Relaxed structures: Pa-3 PdSb2(100) on Fm-3m RbH(100)

4 cells of PdSb2(100) on 9 of RbH(100), with [001] along [011]; the film is strained by −2.7% and −2.7% in the plane and +2.6% along its normal. The learned potential PET-MAD placed the film on the substrate, for up to three pairs of terminations. DFT then relaxed up to 6 Å on each side of the interface, with the rest of the substrate held and the rest of the film rigid, and the same atoms of each slab alone.

The interface (63 H, 32 Pd, 63 Rb and 64 Sb atoms), relaxed in r2SCAN+rVV10:
222
Lattice="12.6445 0 0 0 12.6445 0 0 0 46.08" pbc="T T F"
Rb -0.001 4.213 6.502
Rb 4.214 4.213 6.502
Rb 8.428 4.213 6.502
Rb -0.001 8.428 6.502
Rb 4.214 8.428 6.502
Rb 8.428 8.428 6.502
Rb -0.001 12.643 6.502
Rb 4.214 12.643 6.502
Rb 8.428 12.643 6.502
H 2.102 2.103 6.576
H 6.317 2.103 6.576
H 10.531 2.103 6.576
H 2.102 6.318 6.576
H 6.317 6.318 6.576
H 10.531 6.318 6.576
H 2.102 10.533 6.576
H 6.317 10.533 6.576
H 10.531 10.533 6.576
H 4.213 0.002 9.467
H 8.427 0.002 9.467
H 12.642 0.002 9.467
Rb 2.117 2.116 9.482
Rb 6.332 2.116 9.482
Rb 10.547 2.116 9.482
H 4.213 4.217 9.467
H 8.427 4.217 9.467
H 12.642 4.217 9.467
Rb 2.117 6.33 9.482
Rb 6.332 6.33 9.482
Rb 10.547 6.33 9.482
H 4.213 8.431 9.467
H 8.427 8.431 9.467
H 12.642 8.431 9.467
Rb 2.117 10.545 9.482
Rb 6.332 10.545 9.482
Rb 10.547 10.545 9.482
Rb 0 0 12.462
Rb 4.215 0 12.462
Rb 8.43 0 12.462
H 2.107 2.107 12.462
H 6.322 2.107 12.462
H 10.537 2.107 12.462
Rb 0 4.215 12.462
Rb 4.215 4.215 12.462
Rb 8.43 4.215 12.462
H 2.107 6.322 12.462
H 6.322 6.322 12.462
H 10.537 6.322 12.462
Rb 0 8.43 12.462
Rb 4.215 8.43 12.462
Rb 8.43 8.43 12.462
H 2.107 10.537 12.462
H 6.322 10.537 12.462
H 10.537 10.537 12.462
H 0 0 15.442
H 4.215 0 15.442
H 8.43 0 15.442
Rb 2.107 2.107 15.442
Rb 6.322 2.107 15.442
Rb 10.537 2.107 15.442
H 0 4.215 15.442
H 4.215 4.215 15.442
H 8.43 4.215 15.442
Rb 2.107 6.322 15.442
Rb 6.322 6.322 15.442
Rb 10.537 6.322 15.442
H 0 8.43 15.442
H 4.215 8.43 15.442
H 8.43 8.43 15.442
Rb 2.107 10.537 15.442
Rb 6.322 10.537 15.442
Rb 10.537 10.537 15.442
Rb 0 0 18.422
Rb 4.215 0 18.422
Rb 8.43 0 18.422
H 2.107 2.107 18.422
H 6.322 2.107 18.422
H 10.537 2.107 18.422
Rb 0 4.215 18.422
Rb 4.215 4.215 18.422
Rb 8.43 4.215 18.422
H 2.107 6.322 18.422
H 6.322 6.322 18.422
H 10.537 6.322 18.422
Rb 0 8.43 18.422
Rb 4.215 8.43 18.422
Rb 8.43 8.43 18.422
H 2.107 10.537 18.422
H 6.322 10.537 18.422
H 10.537 10.537 18.422
Rb 2.089 2.087 21.335
Rb 6.336 6.35 21.284
H 0.004 12.629 21.331
Rb 6.336 2.069 21.357
Rb 10.554 2.119 21.35
H 0.003 4.219 21.421
H 4.271 4.251 21.354
Rb 2.078 6.357 21.424
Rb 10.536 10.497 21.395
H 4.221 12.643 21.433
H 8.442 12.642 21.371
H 8.388 4.26 21.48
Rb 10.562 6.35 21.507
H 0.004 8.442 21.464
H 4.263 8.379 21.503
H 8.399 8.384 21.503
Rb 2.131 10.508 21.472
Rb 6.323 10.515 21.478
H 2.09 2.076 24.167
H 10.559 2.089 24.185
H 6.34 2.186 24.209
Rb 4.067 4.011 24.206
H 10.568 10.568 24.241
Rb 8.49 0.021 24.325
Rb 12.622 0.029 24.258
H 2.228 6.315 24.257
H 6.358 10.416 24.344
H 10.448 6.344 24.416
H 2.103 10.542 24.39
Rb 4.239 0.052 24.516
Rb 8.564 4.005 24.493
Rb 0.016 4.159 24.522
Rb 0.007 8.471 24.709
Rb 4.059 8.538 24.808
Rb 8.633 8.645 24.875
H 6.558 6.506 26.146
Sb 10.325 11.007 27.648
Sb 10.319 4.662 27.713
Sb 0.811 6.069 27.703
Sb 7.151 12.348 27.724
Sb 3.924 4.646 27.761
Sb 7.113 6.075 27.761
Sb 3.965 10.953 27.757
Sb 0.857 12.338 27.762
Pd 6.216 3.786 28.715
Pd 9.402 6.932 28.689
Pd 3.09 0.574 28.812
Pd 9.4 0.586 28.772
Pd 12.551 3.804 28.78
Pd 3.038 6.902 28.797
Pd 6.224 10.14 28.807
Pd 12.526 10.109 28.78
Sb 8.664 9.383 29.306
Sb 5.522 1.349 29.369
Sb 11.827 1.342 29.374
Sb 2.316 3.011 29.394
Sb 8.652 3.034 29.377
Sb 11.787 7.644 29.378
Sb 5.432 7.715 29.361
Sb 2.29 9.351 29.385
Sb 5.16 4.531 31.035
Sb 11.48 4.528 31.062
Sb 1.991 6.155 31.085
Sb 8.364 6.166 31.058
Sb 5.147 10.873 31.086
Sb 11.475 10.86 31.061
Sb 1.995 12.479 31.08
Sb 8.329 12.487 31.053
Pd 5.98 0.628 31.91
Pd 12.29 0.615 31.915
Pd 2.813 3.759 31.914
Pd 9.135 3.756 31.923
Pd 5.99 6.928 31.877
Pd 12.279 6.935 31.916
Pd 2.799 10.072 31.918
Pd 9.126 10.078 31.896
Sb 3.599 1.376 32.79
Sb 9.915 1.37 32.791
Sb 0.432 3.001 32.787
Sb 6.753 3.017 32.779
Sb 3.605 7.692 32.788
Sb 9.911 7.703 32.801
Sb 0.422 9.32 32.789
Sb 6.755 9.318 32.783
Sb 3.596 4.54 34.342
Sb 9.918 4.54 34.342
Sb 0.441 6.154 34.336
Sb 6.763 6.154 34.336
Sb 3.596 10.862 34.342
Sb 9.918 10.862 34.342
Sb 0.441 12.476 34.336
Sb 6.763 12.476 34.336
Pd 2.814 0.6 35.223
Pd 9.136 0.6 35.223
Pd 5.975 3.773 35.222
Pd 12.297 3.773 35.222
Pd 2.814 6.923 35.223
Pd 9.136 6.923 35.223
Pd 5.975 10.095 35.222
Pd 12.297 10.095 35.222
Sb 5.175 1.392 36.087
Sb 11.497 1.392 36.087
Sb 2.013 2.978 36.089
Sb 8.335 2.978 36.089
Sb 5.175 7.714 36.087
Sb 11.497 7.714 36.087
Sb 2.013 9.3 36.089
Sb 8.335 9.3 36.089
Sb 5.406 4.492 37.785
Sb 11.729 4.492 37.785
Sb 2.243 6.195 37.784
Sb 8.566 6.195 37.784
Sb 5.406 10.814 37.785
Sb 11.729 10.814 37.785
Sb 2.243 12.517 37.784
Sb 8.566 12.517 37.784
Pd 6.134 0.634 38.377
Pd 12.456 0.634 38.377
Pd 2.975 3.733 38.38
Pd 9.298 3.733 38.38
Pd 6.134 6.956 38.377
Pd 12.456 6.956 38.377
Pd 2.975 10.055 38.38
Pd 9.298 10.055 38.38
Sb 3.887 1.504 39.474
Sb 10.209 1.504 39.474
Sb 0.729 2.858 39.476
Sb 7.051 2.858 39.476
Sb 3.887 7.826 39.474
Sb 10.209 7.826 39.474
Sb 0.729 9.18 39.476
Sb 7.051 9.18 39.476

The strained slab of Pa-3 PdSb2(100) alone (32 Pd and 64 Sb atoms), relaxed in r2SCAN+rVV10:
96
Lattice="12.6445 0 0 0 12.6445 0 0 0 25.6" pbc="T T F"
Sb 4.051 4.669 6.948
Sb 10.373 4.669 6.948
Sb 0.89 6.026 6.947
Sb 7.212 6.026 6.947
Sb 4.051 10.991 6.948
Sb 10.373 10.991 6.948
Sb 0.89 12.348 6.947
Sb 7.213 12.348 6.947
Pd 3.123 0.574 8.044
Pd 9.445 0.574 8.044
Pd 6.284 3.799 8.045
Pd 12.607 3.799 8.045
Pd 3.123 6.896 8.044
Pd 9.445 6.896 8.044
Pd 6.284 10.121 8.045
Pd 12.607 10.122 8.045
Sb 5.562 1.331 8.608
Sb 11.884 1.331 8.608
Sb 2.401 3.042 8.61
Sb 8.723 3.042 8.61
Sb 5.562 7.653 8.608
Sb 11.884 7.653 8.608
Sb 2.401 9.364 8.61
Sb 8.723 9.364 8.61
Sb 5.19 4.536 10.301
Sb 11.512 4.536 10.301
Sb 2.029 6.16 10.301
Sb 8.352 6.16 10.301
Sb 5.19 10.858 10.301
Sb 11.512 10.858 10.301
Sb 2.029 12.482 10.301
Sb 8.352 12.482 10.301
Pd 6.005 0.613 11.154
Pd 12.327 0.613 11.154
Pd 2.844 3.761 11.156
Pd 9.166 3.761 11.156
Pd 6.005 6.935 11.154
Pd 12.327 6.935 11.154
Pd 2.844 10.084 11.156
Pd 9.166 10.084 11.156
Sb 3.629 1.377 12.026
Sb 9.951 1.377 12.025
Sb 0.467 2.997 12.025
Sb 6.789 2.997 12.025
Sb 3.629 7.7 12.025
Sb 9.951 7.7 12.026
Sb 0.467 9.319 12.025
Sb 6.789 9.319 12.025
Sb 3.651 4.541 13.585
Sb 9.973 4.541 13.585
Sb 0.497 6.155 13.58
Sb 6.819 6.155 13.58
Sb 3.651 10.863 13.585
Sb 9.973 10.863 13.585
Sb 0.497 12.477 13.58
Sb 6.819 12.477 13.58
Pd 2.869 0.601 14.466
Pd 9.192 0.601 14.466
Pd 6.03 3.774 14.465
Pd 12.353 3.774 14.465
Pd 2.869 6.924 14.466
Pd 9.192 6.924 14.466
Pd 6.03 10.096 14.465
Pd 12.353 10.096 14.465
Sb 5.23 1.393 15.331
Sb 11.552 1.393 15.331
Sb 2.068 2.979 15.332
Sb 8.39 2.979 15.332
Sb 5.23 7.715 15.331
Sb 11.552 7.715 15.331
Sb 2.068 9.301 15.332
Sb 8.39 9.301 15.332
Sb 5.462 4.493 17.029
Sb 11.784 4.493 17.029
Sb 2.299 6.196 17.027
Sb 8.621 6.196 17.027
Sb 5.462 10.815 17.029
Sb 11.784 10.815 17.029
Sb 2.299 12.518 17.027
Sb 8.621 12.518 17.027
Pd 6.189 0.635 17.62
Pd 12.511 0.635 17.62
Pd 3.031 3.734 17.623
Pd 9.353 3.734 17.623
Pd 6.189 6.957 17.62
Pd 12.511 6.957 17.62
Pd 3.031 10.056 17.623
Pd 9.353 10.056 17.623
Sb 3.942 1.505 18.717
Sb 10.264 1.505 18.717
Sb 0.784 2.859 18.719
Sb 7.106 2.859 18.719
Sb 3.942 7.827 18.717
Sb 10.264 7.827 18.717
Sb 0.784 9.181 18.719
Sb 7.106 9.181 18.719
